Relaxed crystal structures

Ba5Re3O15Cl (P63cm), relaxed in r2SCAN:
{"group": "P6_3cm", "cell": {"a": 10.962, "c": 7.812}, "sites": [["Ba", "4b", "1/3", "2/3", 0], ["Ba", "6c", 0.2632, 0, 0.2396], ["Re", "6c", 0.3915, 0, 0.7947], ["O", "6c", 0.2963, 0, 0.6167], ["O", "12d", 0.1304, 0.5528, 0.2551], ["O", "12d", 0.1316, 0.3897, 0.9355], ["Cl", "2a", 0, 0, 0.4563]]}

BaCl2 (P-62m), relaxed in r2SCAN:
{"group": "P-62m", "cell": {"a": 8.107, "c": 4.654}, "sites": [["Ba", "1b", 0, 0, 0.5], ["Ba", "2c", "1/3", "2/3", 0], ["Cl", "3f", 0.2566, 0, 0], ["Cl", "3g", 0.5896, 0, 0.5]]}

BaReO4Cl (I-4), relaxed in r2SCAN:
{"group": "I-4", "cell": {"a": 4.682, "c": 13.718}, "sites": [["Ba", "2a", 0, 0, 0], ["Cl", "2b", 0, 0, 0.5], ["Re", "2c", 0, 0.5, 0.25], ["O", "8g", 0.1524, 0.2442, 0.1756]]}

BaO (P63/mmc), relaxed in r2SCAN:
{"group": "P6_3/mmc", "cell": {"a": 4.539, "c": 5.577}, "sites": [["Ba", "2c", "1/3", "2/3", 0.25], ["O", "2d", "1/3", "2/3", 0.75]]}

BaO (P-6m2), relaxed in r2SCAN:
{"group": "P-6m2", "cell": {"a": 3.734, "c": 3.399}, "sites": [["Ba", "1a", 0, 0, 0], ["O", "1d", "1/3", "2/3", 0.5]]}
